Relaxed point defects in SiSeTe3MgLi2 (Pna21)

Each is one defect in a periodic cell, named by the atoms that it adds and removes. Nearby atoms may have rearranged, and its site needn't be the most stable one. Unless it was free, the lattice is the bulk crystal's, which may come from another functional.

Li in place of one Te atom (Li17Mg8Se8Si8Te23, charge +2, atomic moments summing to 0.5 μB), relaxed in r2SCAN:
64
Lattice="0 7.1243 -9.3496 0 -7.1243 -9.3496 -14.1514 0 0" pbc="T T T"
Li -7.567 -0.645 -16.979
Si -13.132 1.105 -16.578
Te -12.699 -1.361 -16.445
Li -2.199 0.727 -14.565
Te -12.101 2.045 -14.489
Li -9.454 3.01 -14.513
Te -4.838 1.532 -14.367
Te -1.987 -2.074 -13.994
Te -8.987 -1.337 -14.029
Mg -4.666 -2.945 -13.899
Mg -11.715 -0.689 -13.87
Li -13.946 -3.779 -13.293
Li -6.81 0.326 -12.872
Li -13.953 3.357 -12.919
Te -8.682 -4.978 -12.114
Si -8.097 -2.524 -11.989
Se -5.878 -1.918 -11.904
Se -12.93 -1.84 -11.861
Si -0.961 -1.103 -11.889
Te -1.445 1.349 -11.868
Te -8.614 2.216 -11.903
Si -8.175 4.689 -11.811
Li -4.758 4.181 -9.898
Li -4.737 -2.857 -9.805
Te -2.049 -2.026 -9.788
Te -9.03 -1.812 -9.754
Li -11.666 -0.869 -9.797
Te -2.131 5.214 -9.711
Te -9.246 5.523 -9.677
Li -0.119 -4.137 -9.626
Li -11.95 4.777 -9.616
Te -12.001 1.911 -9.5
Mg -8.235 -4.503 -9.445
Te -5.039 1.408 -9.431
Mg -2.601 -6.327 -9.288
Te -5.32 -5.624 -9.323
Mg -2.329 0.78 -9.269
Mg -9.296 2.713 -9.236
Li -7.106 -0.363 -8.378
Se -1.171 -5.213 -7.377
Si -13.001 1.111 -7.342
Si -5.85 2.395 -7.261
Li -0.898 4.312 -7.331
Se -1.072 1.72 -7.236
Se -8.063 1.768 -7.19
Te -5.355 4.866 -7.19
Si -5.962 -4.679 -7.066
Te -5.407 -2.222 -7.069
Te -12.604 -1.392 -7.145
Se -8.188 -5.283 -7.031
Li -0.969 -2.496 -7.012
Li -9.294 3.063 -5.39
Te -11.927 2.092 -5.285
Te -4.808 1.457 -5.155
Li -2.145 0.737 -5.143
Te -9.036 -1.428 -4.61
Mg -11.701 -0.622 -4.555
Te -2.054 -2.028 -4.456
Mg -4.768 -2.839 -4.4
Li -6.9 0.273 -3.837
Se -12.922 -1.647 -2.512
Se -5.974 -1.756 -2.424
Si -0.951 -1.033 -2.407
Te -1.348 1.472 -2.4

Li in place of one Si atom (Li17Mg8Se8Si7Te24, charge -3), relaxed in r2SCAN:
64
Lattice="0 7.1243 -9.3496 0 -7.1243 -9.3496 -14.1514 0 0" pbc="T T T"
Li -7.404 -0.237 -17.556
Li -13.24 0.988 -16.619
Li -2.423 0.724 -14.646
Te -5.122 1.608 -14.452
Te -12.013 2.203 -14.424
Li -9.435 2.756 -14.279
Te -1.99 -2.03 -14.108
Mg -11.841 -0.482 -14.11
Te -9.047 -1.388 -13.964
Mg -4.653 -2.71 -13.882
Li -7.007 0.309 -12.964
Li -13.912 3.178 -12.876
Li -13.309 -4.227 -12.042
Se -12.996 -1.599 -12.031
Si -1.068 -1.072 -11.991
Te -8.577 -4.871 -11.915
Si -8.096 -2.416 -11.891
Te -1.654 1.383 -11.857
Se -5.871 -1.767 -11.817
Si -8.071 4.652 -11.827
Te -8.506 2.2 -11.59
Li -4.682 -2.909 -9.814
Te -2.014 -2.025 -9.838
Te -9.142 -1.536 -9.765
Li -11.89 -0.944 -9.819
Li -4.727 4.303 -9.803
Te -9.238 5.617 -9.805
Li -11.958 6.593 -9.677
Te -12.226 -4.954 -9.636
Te -2.101 5.15 -9.646
Te -5.282 -5.664 -9.366
Mg -9.642 -4.295 -9.317
Te -5.037 1.518 -9.257
Te -12.168 1.847 -9.333
Mg -2.306 0.71 -9.211
Mg -2.51 -6.307 -9.123
Mg -9.626 2.956 -9.06
Li -7.199 -0.202 -8.364
Li -0.106 -3.557 -8.327
Li -14.094 3.875 -8.22
Se -1.464 -5.253 -7.193
Se -8.355 -5.165 -7.19
Si -6.131 -4.613 -7.245
Te -5.525 -2.157 -7.185
Se -1.113 1.693 -7.157
Si -6.02 2.527 -7.168
Te -12.166 5.445 -7.195
Te -12.67 -1.513 -7.112
Si -13.066 0.965 -7.146
Se -8.232 1.885 -7.117
Te -5.579 4.997 -7.149
Li -9.574 3.039 -5.172
Li -2.254 0.68 -5.113
Te -4.926 1.643 -5.069
Te -12.017 1.736 -4.984
Mg -4.657 -2.806 -4.562
Te -1.952 -2.106 -4.587
Te -8.98 -1.546 -4.626
Mg -11.765 -1.056 -4.5
Li -6.942 0.306 -3.717
Se -5.858 -1.78 -2.509
Te -1.62 1.386 -2.459
Se -13.061 -1.748 -2.361
Si -1.108 -1.084 -2.441

Li in place of one Si atom (Li17Mg8Se8Si7Te24, charge -2, atomic moments summing to 0.6 μB), relaxed in r2SCAN:
64
Lattice="0 7.1243 -9.3496 0 -7.1243 -9.3496 -14.1514 0 0" pbc="T T T"
Li -7.324 -0.253 -17.641
Li -13.442 0.798 -16.669
Li -2.456 0.709 -14.577
Li -9.369 2.838 -14.461
Te -5.129 1.6 -14.436
Te -11.931 2.02 -14.361
Te -1.962 -2.037 -14.099
Te -9.022 -1.437 -14.004
Mg -11.81 -0.721 -14.044
Mg -4.639 -2.724 -13.891
Li -14.037 3.247 -13.154
Li -7.022 0.302 -12.969
Si -1.065 -1.092 -11.968
Te -8.591 -4.908 -11.906
Li -13.235 -4.252 -11.859
Si -8.104 -2.446 -11.906
Se -12.989 -1.647 -11.931
Si -8.123 4.656 -11.87
Se -5.889 -1.785 -11.838
Te -1.58 1.379 -11.849
Te -8.648 2.201 -11.719
Li -4.704 -2.896 -9.831
Te -2.041 -2.02 -9.82
Te -9.157 -1.539 -9.794
Li -11.874 -0.81 -9.796
Li -4.718 4.288 -9.819
Te -9.229 5.596 -9.806
Li -11.927 6.541 -9.696
Te -2.1 5.186 -9.647
Te -5.229 -5.652 -9.378
Te -12.193 -4.971 -9.381
Mg -9.589 -4.293 -9.323
Te -5.061 1.508 -9.314
Te -12.197 1.949 -9.297
Mg -2.324 0.717 -9.219
Mg -2.473 -6.271 -9.074
Mg -9.585 2.909 -9.108
Li -7.193 -0.237 -8.383
Li -0.146 -3.479 -8.244
Li -0.07 3.892 -8.161
Si -6.088 -4.62 -7.251
Se -8.305 -5.206 -7.242
Te -5.517 -2.161 -7.185
Se -8.21 1.864 -7.16
Si -5.996 2.512 -7.196
Te -5.554 4.982 -7.165
Te -12.235 5.439 -7.189
Se -1.477 -5.206 -7.093
Te -12.632 -1.445 -7.1
Si -13.082 1.029 -7.123
Se -1.142 1.697 -7.147
Li -9.491 2.976 -5.193
Li -2.249 0.766 -5.057
Te -4.94 1.634 -5.074
Te -12.033 1.878 -4.979
Te -9.022 -1.507 -4.66
Mg -4.675 -2.813 -4.561
Te -1.987 -2.03 -4.578
Mg -11.761 -0.858 -4.484
Li -6.939 0.288 -3.726
Se -5.905 -1.817 -2.514
Se -13.038 -1.77 -2.425
Si -1.081 -1.062 -2.432
Te -1.533 1.416 -2.396

Mg in place of one Se atom (Li16Mg9Se7Si8Te24, charge +2), loosely relaxed in r2SCAN:
64
Lattice="0 7.1243 -9.3496 0 -7.1243 -9.3496 -14.1514 0 0" pbc="T T T"
Li -7.26 -0.366 -17.611
Te -12.744 -1.245 -16.303
Si -13.427 1.239 -16.049
Mg -1.538 1.996 -14.725
Te -4.573 1.64 -14.645
Li -9.359 2.897 -14.402
Te -2.095 -1.833 -14.058
Te -9.029 -1.567 -14.084
Te -11.935 2.007 -14.076
Mg -4.684 -2.978 -13.971
Mg -11.669 -0.741 -13.809
Li -7.006 0.306 -13.472
Li -14.117 -3.736 -13.386
Li -3.921 -0.142 -12.413
Se -5.911 -1.854 -11.996
Si -8.081 4.707 -11.965
Si -8.179 -2.486 -11.915
Si -1.058 -1.082 -11.911
Se -13.025 -1.773 -11.796
Te -1.499 1.425 -11.842
Te -8.397 2.218 -11.811
Li -13.188 2.848 -11.795
Te -8.702 -4.929 -11.739
Li -4.816 4.099 -9.992
Te -2.092 4.945 -9.977
Li -4.809 -2.868 -9.938
Li -11.711 -0.346 -9.929
Te -9.18 5.649 -9.885
Te -2.17 -1.962 -9.824
Te -9.209 -1.569 -9.805
Li -11.949 6.533 -9.648
Te -5.358 -5.615 -9.515
Li -13.701 -2.769 -9.393
Te -5.078 1.378 -9.379
Te -12.093 2.364 -9.215
Mg -9.331 2.936 -9.243
Mg -9.575 -4.312 -9.058
Mg -2.369 0.771 -9.115
Te -12.341 -5.029 -8.895
Li -7.274 -0.304 -8.331
Li -0.205 4.032 -8.129
Si -5.95 -4.612 -7.286
Te -5.46 -2.167 -7.26
Te -12.558 -1.291 -7.327
Si -5.963 2.44 -7.272
Te -5.388 4.891 -7.257
Si -13.02 1.15 -7.196
Se -1.091 1.809 -7.161
Se -8.179 1.863 -7.213
Se -8.125 -5.298 -7.04
Li -2.287 0.559 -5.32
Te -4.921 1.452 -5.186
Li -9.391 2.795 -5.134
Te -12.012 1.924 -5.035
Te -1.828 -2.223 -4.887
Te -8.958 -1.478 -4.78
Mg -4.62 -2.69 -4.623
Mg -11.693 -0.859 -4.639
Li -7.005 0.361 -3.719
Si -0.928 -1.259 -2.702
Te -1.48 1.217 -2.704
Se -5.861 -1.739 -2.581
Se -12.868 -1.716 -2.489
Mg -2.96 0.391 -0.595

Mg in place of one Se atom (Li16Mg9Se7Si8Te24, charge +4), loosely relaxed in r2SCAN:
64
Lattice="0 7.1243 -9.3496 0 -7.1243 -9.3496 -14.1514 0 0" pbc="T T T"
Li -7.374 -0.367 -17.396
Te -12.183 -1.525 -16.658
Si -12.452 0.874 -16.641
Te -4.725 1.641 -14.48
Te -12.962 1.811 -14.431
Li -9.309 3.057 -14.359
Mg -1.865 2.027 -14.189
Mg -4.616 -2.797 -14.098
Te -1.992 -1.657 -14.11
Te -9.178 -1.301 -14.029
Mg -11.936 -0.901 -13.835
Li -0.161 -3.897 -13.392
Li -7.003 0.359 -13.253
Se -5.935 -1.824 -12.087
Si -8.211 -2.37 -11.952
Te -8.694 -4.834 -11.895
Si -1.069 -1.117 -11.853
Si -8.017 4.816 -11.946
Li -4.007 -0.123 -11.82
Te -8.461 2.331 -11.838
Se -13.061 -1.89 -11.739
Li -13.167 2.876 -11.552
Te -1.435 1.393 -11.484
Li -4.769 3.972 -10.052
Li -4.956 -2.965 -10.007
Te -2.04 4.826 -10.019
Li -11.669 -0.522 -9.865
Te -9.133 5.733 -9.873
Te -2.288 -2.043 -9.841
Te -9.126 -1.527 -9.76
Te -5.564 -5.639 -9.466
Te -12.103 -5.022 -9.357
Te -5.095 1.319 -9.326
Mg -9.216 -4.267 -9.191
Li -13.839 -2.798 -9.238
Te -11.987 2.196 -9.224
Mg -9.282 3.01 -9.229
Mg -2.441 0.627 -8.886
Li -7.295 -0.273 -8.157
Li -0.156 3.928 -8.235
Te -5.354 4.957 -7.375
Te -5.413 -2.152 -7.278
Te -12.564 -1.341 -7.254
Si -5.943 2.513 -7.255
Si -5.965 -4.59 -7.208
Si -13.013 1.115 -7.171
Se -8.163 1.968 -7.175
Se -1.063 1.81 -7.102
Se -8.181 -5.213 -6.988
Li -2.268 0.604 -5.23
Te -4.85 1.589 -5.173
Li -9.393 3.034 -5.207
Te -12.001 2.03 -5.053
Te -1.9 -2.217 -4.912
Te -8.892 -1.363 -4.766
Mg -11.61 -0.73 -4.668
Mg -4.684 -2.639 -4.635
Li -6.908 0.479 -3.733
Se -12.856 -1.81 -2.674
Si -0.932 -1.318 -2.731
Te -1.48 1.14 -2.595
Se -5.776 -1.658 -2.547
Li -11.748 -0.582 -0.803
Mg -3.323 0.12 -0.802

Mg in place of one Se atom (Li16Mg9Se7Si8Te24, charge -2), loosely relaxed in r2SCAN:
64
Lattice="0 7.1243 -9.3496 0 -7.1243 -9.3496 -14.1514 0 0" pbc="T T T"
Li -7.319 -0.355 -17.599
Se -8.303 1.743 -16.401
Te -12.32 -1.468 -16.286
Si -13.399 0.962 -16.315
Li -1.867 0.283 -15.874
Te -4.749 1.457 -14.674
Te -12.154 2.089 -14.269
Li -9.491 2.759 -14.326
Te -1.939 -1.907 -14.085
Te -9.123 -1.519 -13.873
Mg -4.572 -2.853 -13.773
Mg -11.769 -0.582 -13.726
Li -14.006 -3.717 -13.191
Li -6.848 0.176 -13.227
Li -14.144 3.44 -12.893
Si -1.19 -0.875 -11.918
Te -8.712 -4.989 -11.812
Si -8.154 -2.536 -11.803
Se -5.938 -1.849 -11.788
Se -13.111 -1.607 -11.752
Te -8.449 2.054 -11.75
Si -8.053 4.54 -11.807
Se -5.84 5.207 -11.801
Te -1.702 1.552 -11.702
Te -2.216 -2.025 -9.856
Li -4.835 -2.986 -9.812
Li -11.778 -0.609 -9.752
Te -9.179 -1.683 -9.654
Te -9.167 5.415 -9.714
Li -11.898 6.306 -9.681
Li -13.869 -3.157 -9.647
Te -5.431 -5.697 -9.502
Li -4.47 4.574 -9.496
Mg -2.548 -5.77 -9.285
Te -12.178 2.087 -9.267
Te -4.983 1.647 -9.23
Mg -9.446 2.683 -9.158
Te -12.232 -5.239 -9.14
Mg -9.577 -4.451 -9.128
Mg -2.319 0.72 -9.108
Te -2.017 5.753 -8.881
Li -7.061 -0.253 -8.539
Li -0.142 3.993 -7.926
Si -6.104 -4.749 -7.276
Mg -2.553 -3.719 -7.185
Te -12.652 -1.476 -7.179
Si -13.035 1.001 -7.155
Te -5.558 -2.287 -7.137
Se -8.191 1.686 -7.12
Se -1.091 1.689 -7.072
Si -6.01 2.451 -7.086
Te -5.71 4.935 -6.914
Li -9.428 2.849 -5.158
Te -1.992 -2.238 -5.005
Li -2.203 0.55 -5.03
Te -4.898 1.538 -5.003
Te -11.991 1.828 -5.013
Te -9.024 -1.594 -4.562
Mg -4.578 -2.937 -4.487
Mg -11.835 -0.954 -4.447
Li -6.917 0.221 -3.586
Te -1.498 1.606 -2.496
Se -13.053 -1.708 -2.353
Si -1.258 -1.065 -2.192

Mg in place of one Se atom (Li16Mg9Se7Si8Te24, charge +3, atomic moments summing to 0.5 μB), loosely relaxed in r2SCAN:
64
Lattice="0 7.1243 -9.3496 0 -7.1243 -9.3496 -14.1514 0 0" pbc="T T T"
Li -7.238 -0.365 -17.633
Te -12.793 -1.257 -16.253
Si -13.114 1.228 -16.037
Te -4.503 1.61 -14.694
Mg -1.473 2.071 -14.58
Li -9.294 3.006 -14.498
Te -9.05 -1.557 -14.132
Mg -4.688 -3.002 -13.975
Te -2.1 -1.848 -14.044
Te -11.871 1.994 -13.962
Mg -11.684 -0.821 -13.719
Li -6.992 0.297 -13.522
Li -0.014 -3.766 -13.359
Li -3.935 -0.15 -12.354
Se -5.94 -1.847 -12.032
Si -8.115 4.72 -11.989
Si -8.203 -2.466 -11.949
Si -1.08 -1.109 -11.889
Te -8.483 2.22 -11.881
Te -8.715 -4.912 -11.773
Te -1.479 1.408 -11.8
Se -13.052 -1.819 -11.74
Li -13.221 2.853 -11.675
Li -4.854 -2.866 -9.962
Li -4.836 4.101 -9.974
Te -2.105 4.92 -10.012
Li -11.739 -0.361 -9.897
Te -9.182 5.653 -9.887
Te -2.214 -1.959 -9.807
Te -9.216 -1.544 -9.833
Li -11.942 6.516 -9.694
Te -5.376 -5.612 -9.556
Te -5.133 1.384 -9.425
Li -13.754 -2.779 -9.329
Mg -9.324 2.934 -9.252
Te -12.09 2.375 -9.187
Mg -9.456 -4.277 -9.083
Mg -2.431 0.767 -9.087
Te -12.248 -5.018 -8.898
Li -7.285 -0.317 -8.321
Li -0.224 4.001 -8.203
Si -5.905 -4.614 -7.309
Te -5.451 -2.167 -7.259
Te -12.567 -1.28 -7.307
Si -5.978 2.439 -7.29
Te -5.392 4.886 -7.253
Si -13.046 1.16 -7.183
Se -1.11 1.827 -7.168
Se -8.192 1.861 -7.225
Se -8.087 -5.299 -7.042
Li -2.286 0.597 -5.314
Te -4.927 1.436 -5.216
Li -9.395 2.792 -5.157
Te -12.033 1.965 -5.036
Te -1.832 -2.208 -4.913
Te -8.968 -1.411 -4.782
Mg -4.627 -2.73 -4.631
Mg -11.697 -0.802 -4.633
Li -6.973 0.368 -3.693
Si -0.924 -1.265 -2.716
Te -1.469 1.204 -2.692
Se -5.885 -1.787 -2.59
Se -12.864 -1.732 -2.512
Mg -3 0.358 -0.63

Mg in place of one Se atom (Li16Mg9Se7Si8Te24, charge +1, atomic moments summing to 0.4 μB), relaxed in r2SCAN:
64
Lattice="0 7.1243 -9.3496 0 -7.1243 -9.3496 -14.1514 0 0" pbc="T T T"
Li -7.245 -0.331 -17.65
Te -12.684 -1.267 -16.326
Si -13.458 1.199 -16.104
Te -4.613 1.537 -14.703
Mg -1.588 1.683 -14.648
Li -9.386 2.881 -14.457
Te -2.055 -1.663 -14.148
Te -9.027 -1.533 -14.092
Te -11.981 2.026 -14.131
Mg -4.583 -2.924 -13.982
Mg -11.677 -0.706 -13.807
Li -14.142 -3.679 -13.399
Li -6.92 0.262 -13.426
Li -3.848 -0.095 -12.256
Se -5.888 -1.856 -12.004
Si -8.08 4.66 -11.977
Si -8.164 -2.474 -11.936
Si -1.069 -1.001 -11.886
Te -8.437 2.172 -11.851
Te -8.694 -4.922 -11.789
Se -13.024 -1.733 -11.792
Li -13.204 2.905 -11.834
Te -1.489 1.547 -11.709
Mg -2.878 -6.618 -9.869
Li -4.837 -2.845 -9.901
Li -11.725 -0.373 -9.928
Li -4.779 4.152 -9.938
Te -2.096 5.022 -9.899
Te -9.152 5.606 -9.885
Te -2.197 -1.995 -9.81
Te -9.198 -1.567 -9.819
Li -11.914 6.525 -9.662
Te -5.353 -5.592 -9.561
Li -13.734 -2.779 -9.415
Te -5.061 1.417 -9.369
Mg -9.332 2.888 -9.259
Te -12.1 2.34 -9.23
Mg -9.608 -4.311 -9.123
Mg -2.351 0.737 -9.081
Te -12.362 -5.046 -8.952
Li -7.246 -0.295 -8.351
Li -0.218 4.032 -8.106
Si -6.007 -4.606 -7.322
Te -12.566 -1.299 -7.316
Si -5.972 2.451 -7.255
Te -5.499 -2.153 -7.211
Si -13.027 1.147 -7.194
Se -8.185 1.841 -7.208
Te -5.433 4.91 -7.229
Se -8.198 -5.3 -7.123
Se -1.096 1.792 -7.115
Li -2.282 0.443 -5.309
Te -4.891 1.492 -5.177
Li -9.392 2.829 -5.155
Te -12.009 1.946 -5.045
Te -1.81 -2.332 -4.847
Te -8.977 -1.485 -4.764
Mg -4.587 -2.82 -4.629
Mg -11.712 -0.842 -4.625
Li -6.948 0.33 -3.697
Si -0.966 -1.236 -2.686
Te -1.515 1.278 -2.738
Se -5.857 -1.823 -2.609
Se -12.882 -1.668 -2.476

Mg in place of one Se atom (Li16Mg9Se7Si8Te24, charge -1, atomic moments summing to 0.5 μB), loosely relaxed in r2SCAN:
64
Lattice="0 7.1243 -9.3496 0 -7.1243 -9.3496 -14.1514 0 0" pbc="T T T"
Li -7.307 -0.337 -17.625
Te -12.352 -1.5 -16.3
Si -13.388 0.949 -16.327
Li -1.76 0.138 -15.916
Te -4.772 1.487 -14.618
Te -12.134 2.049 -14.286
Li -9.481 2.754 -14.344
Te -1.968 -1.994 -14.042
Te -9.097 -1.515 -13.89
Mg -4.645 -2.819 -13.796
Mg -11.761 -0.627 -13.74
Li -13.973 -3.735 -13.202
Li -6.878 0.217 -13.182
Li -14.092 3.343 -12.845
Si -1.178 -0.931 -11.895
Te -8.72 -4.98 -11.794
Si -8.17 -2.524 -11.791
Se -5.958 -1.832 -11.794
Si -8.113 4.55 -11.806
Se -5.907 5.233 -11.782
Se -13.1 -1.653 -11.748
Te -1.693 1.5 -11.717
Te -8.506 2.067 -11.74
Li -4.837 -2.931 -9.817
Te -2.181 -2.043 -9.812
Li -11.746 -0.605 -9.77
Te -9.196 5.435 -9.703
Te -9.175 -1.675 -9.629
Li -4.564 4.457 -9.612
Li -11.874 6.341 -9.645
Te -5.382 -5.65 -9.486
Li -13.759 -2.997 -9.465
Te -5.023 1.59 -9.251
Te -12.178 2.069 -9.3
Mg -2.515 -5.732 -9.234
Te -2.029 5.632 -9.215
Te -12.247 -5.216 -9.136
Mg -9.583 -4.436 -9.12
Mg -2.346 0.718 -9.12
Mg -9.455 2.708 -9.14
Li -7.091 -0.257 -8.467
Li -0.104 3.946 -8.085
Si -6.079 -4.72 -7.255
Te -12.681 -1.468 -7.181
Si -13.051 1.018 -7.178
Se -8.276 -5.361 -7.062
Te -5.523 -2.258 -7.12
Se -8.2 1.722 -7.105
Se -1.105 1.709 -7.102
Si -6.015 2.465 -7.11
Mg -2.514 -3.813 -6.976
Te -5.641 4.948 -6.997
Li -2.277 0.612 -5.08
Li -9.431 2.865 -5.138
Te -4.947 1.565 -4.999
Te -11.995 1.828 -5.033
Te -2.027 -2.169 -4.75
Te -9.039 -1.595 -4.59
Mg -11.807 -0.934 -4.495
Mg -4.672 -2.914 -4.447
Li -6.964 0.239 -3.603
Te -1.498 1.551 -2.518
Se -13.019 -1.712 -2.359
Si -1.078 -0.957 -2.241

Mg in place of one Te atom (Li16Mg9Se8Si8Te23, charge +2), relaxed in r2SCAN:
64
Lattice="0 7.1243 -9.3496 0 -7.1243 -9.3496 -14.1514 0 0" pbc="T T T"
Li -7.327 -0.498 -17.262
Te -12.712 -0.999 -16.68
Te -12.184 2.178 -14.607
Li -2.255 0.657 -14.477
Li -9.519 2.929 -14.472
Te -4.886 1.537 -14.3
Te -1.946 -2.119 -14.002
Te -9.087 -1.388 -14.041
Mg -11.811 -0.583 -14.042
Mg -4.673 -2.905 -13.892
Li -13.944 -3.798 -13.365
Li -14.08 3.276 -12.977
Li -6.921 0.286 -12.938
Te -8.74 -5 -12.049
Si -8.183 -2.531 -11.983
Se -5.954 -1.924 -11.904
Si -1.001 -1.173 -11.88
Se -12.932 -1.875 -11.85
Te -1.475 1.271 -11.751
Te -8.652 2.176 -11.842
Si -8.146 4.64 -11.837
Li -11.663 -0.67 -9.896
Li -4.736 4.098 -9.903
Li -4.767 -2.899 -9.808
Te -1.982 -2.186 -9.755
Te -9.102 -1.799 -9.744
Te -2.157 5.248 -9.691
Te -9.16 5.562 -9.712
Mg -13.743 -3.935 -9.634
Li -11.817 5.026 -9.641
Mg -8.29 -4.474 -9.392
Te -5.038 1.331 -9.351
Te -12.06 2.079 -9.376
Te -5.35 -5.667 -9.289
Mg -2.344 0.658 -9.165
Mg -9.295 2.776 -9.188
Mg -2.58 -6.269 -9.148
Li -7.173 -0.378 -8.344
Li -0.33 4.05 -7.989
Si -13.233 -5.589 -7.535
Te -12.618 -1.463 -7.276
Si -13.026 1.055 -7.295
Se -1.084 1.688 -7.183
Se -8.09 1.768 -7.159
Si -5.87 2.378 -7.213
Te -5.344 4.837 -7.2
Se -1.395 -5.188 -7.14
Te -5.418 -2.236 -7.087
Se -8.197 -5.312 -7.004
Si -5.978 -4.691 -7.028
Li -0.97 -2.626 -6.851
Li -9.361 3.007 -5.338
Te -11.948 1.89 -5.194
Te -4.857 1.475 -5.08
Li -2.165 0.899 -5.016
Te -8.994 -1.497 -4.65
Mg -11.701 -0.868 -4.604
Mg -4.744 -2.827 -4.421
Te -2.072 -1.866 -4.434
Li -6.931 0.26 -3.764
Se -12.938 -1.815 -2.531
Se -5.949 -1.801 -2.427
Si -0.909 -1.04 -2.349
Te -1.161 1.508 -2.213

Mg in place of one Te atom (Li16Mg9Se8Si8Te23, charge +4), loosely relaxed in r2SCAN:
64
Lattice="0 7.1243 -9.3496 0 -7.1243 -9.3496 -14.1514 0 0" pbc="T T T"
Li -7.266 -0.579 -17.389
Se -8.148 1.685 -16.403
Te -12.707 -1.541 -16.304
Si -13.241 0.797 -16.056
Li -9.293 2.955 -14.571
Li -2.319 0.654 -14.476
Te -4.859 1.527 -14.313
Te -11.983 1.827 -14.279
Te -8.919 -1.449 -14.028
Mg -4.724 -3.052 -13.893
Te -2.001 -2.141 -13.93
Mg -11.591 -0.976 -13.667
Li -13.936 -3.883 -13.209
Li -14.04 3.414 -13.222
Li -6.802 0.279 -12.78
Si -8.097 -2.635 -11.973
Se -5.883 -2.023 -11.879
Te -1.344 1.35 -11.919
Te -8.682 2.206 -11.929
Si -8.214 4.681 -11.897
Si -1.032 -1.116 -11.845
Se -13.009 -1.981 -11.594
Li -4.82 4.215 -9.94
Li -4.855 -3.017 -9.791
Li -11.479 -0.674 -9.835
Te -2.122 5.141 -9.765
Te -9.253 5.581 -9.762
Te -9.039 -1.919 -9.743
Te -2.235 -1.921 -9.736
Li -11.944 4.887 -9.692
Te -5.143 1.429 -9.546
Te -12.044 2.01 -9.535
Mg -8.289 -4.609 -9.432
Mg -2.442 1.033 -9.399
Mg -2.515 -6.399 -9.314
Te -5.251 -5.751 -9.289
Mg -9.29 2.791 -9.259
Mg -13.944 -3.094 -9.193
Li -7.156 -0.4 -8.382
Se -0.777 -5.157 -7.589
Si -13.006 1.123 -7.426
Te -12.601 -1.436 -7.258
Si -5.874 2.391 -7.335
Li -1.028 4.224 -7.341
Se -1.129 1.577 -7.224
Se -8.089 1.776 -7.247
Te -5.284 4.83 -7.188
Si -5.945 -4.752 -7.063
Te -5.449 -2.284 -7.112
Li -1.229 -1.032 -7.007
Li -9.258 2.964 -5.363
Te -4.858 1.373 -5.255
Te -11.955 2.002 -5.321
Li -2.206 0.922 -4.902
Te -9.055 -1.485 -4.735
Te -2.072 -1.974 -4.531
Mg -11.662 -0.653 -4.493
Mg -4.785 -2.829 -4.441
Li -6.939 0.239 -3.911
Te -8.704 2.04 -2.745
Se -12.948 -1.785 -2.602
Se -6.022 -1.753 -2.485
Si -0.947 -1.055 -2.454
Te -1.233 1.458 -2.325

Mg in place of one Te atom (Li16Mg9Se8Si8Te23, charge -2), relaxed in r2SCAN:
64
Lattice="0 7.1243 -9.3496 0 -7.1243 -9.3496 -14.1514 0 0" pbc="T T T"
Li -7.21 -0.214 -17.802
Si -13.211 1.077 -16.585
Te -12.661 -1.477 -16.432
Se -1.328 1.48 -16.183
Li -9.46 2.756 -14.583
Te -5.147 1.496 -14.491
Te -12.103 1.985 -14.387
Li -2.482 0.705 -14.161
Te -9.133 -1.534 -14.096
Mg -4.652 -2.86 -13.874
Mg -11.849 -0.7 -13.865
Te -1.987 -2.075 -13.82
Li -14.006 -3.795 -13.084
Li -7.103 0.217 -13.121
Li -14.093 3.313 -12.967
Si -8.143 -2.475 -11.975
Te -8.536 -4.94 -11.893
Se -5.932 -1.812 -11.919
Si -8.129 4.619 -11.943
Se -12.99 -1.735 -11.781
Te -8.625 2.166 -11.791
Si -1.068 -1.112 -11.673
Te -1.495 1.366 -11.63
Te -0.516 -5.189 -10.846
Te -2.039 5.291 -10.012
Li -4.772 -2.9 -9.875
Te -9.11 -1.403 -9.912
Li -11.788 -0.71 -9.812
Li -4.644 4.445 -9.84
Te -9.182 5.577 -9.839
Li -11.959 6.063 -9.752
Te -2.197 -1.926 -9.55
Te -5.03 -5.672 -9.387
Te -5.074 1.632 -9.392
Mg -12.448 -4.616 -9.331
Mg -9.667 -4.165 -9.328
Te -12.155 2.053 -9.301
Mg -9.455 2.84 -9.186
Mg -2.262 -6.354 -9.062
Mg -2.433 0.784 -9.064
Li -7.097 -0.221 -8.519
Li -0.244 3.889 -8.372
Se -8.256 -5.225 -7.364
Si -6.041 -4.649 -7.306
Li -0.975 -3.097 -7.238
Te -5.571 -2.184 -7.226
Te -12.645 -1.493 -7.232
Si -13.075 1.025 -7.192
Se -8.166 1.815 -7.18
Si -5.964 2.513 -7.224
Te -5.545 4.983 -7.103
Se -1.124 1.729 -7.048
Te -4.83 1.528 -5.167
Li -9.404 2.819 -5.152
Li -2.115 0.236 -5.143
Te -12.014 1.856 -5.066
Te -2.059 -2.455 -4.838
Te -8.989 -1.569 -4.758
Mg -4.693 -2.913 -4.619
Mg -11.707 -0.914 -4.601
Li -6.901 0.257 -3.824
Si -0.924 -0.62 -2.752
Se -12.964 -1.759 -2.586
Se -5.922 -1.844 -2.584
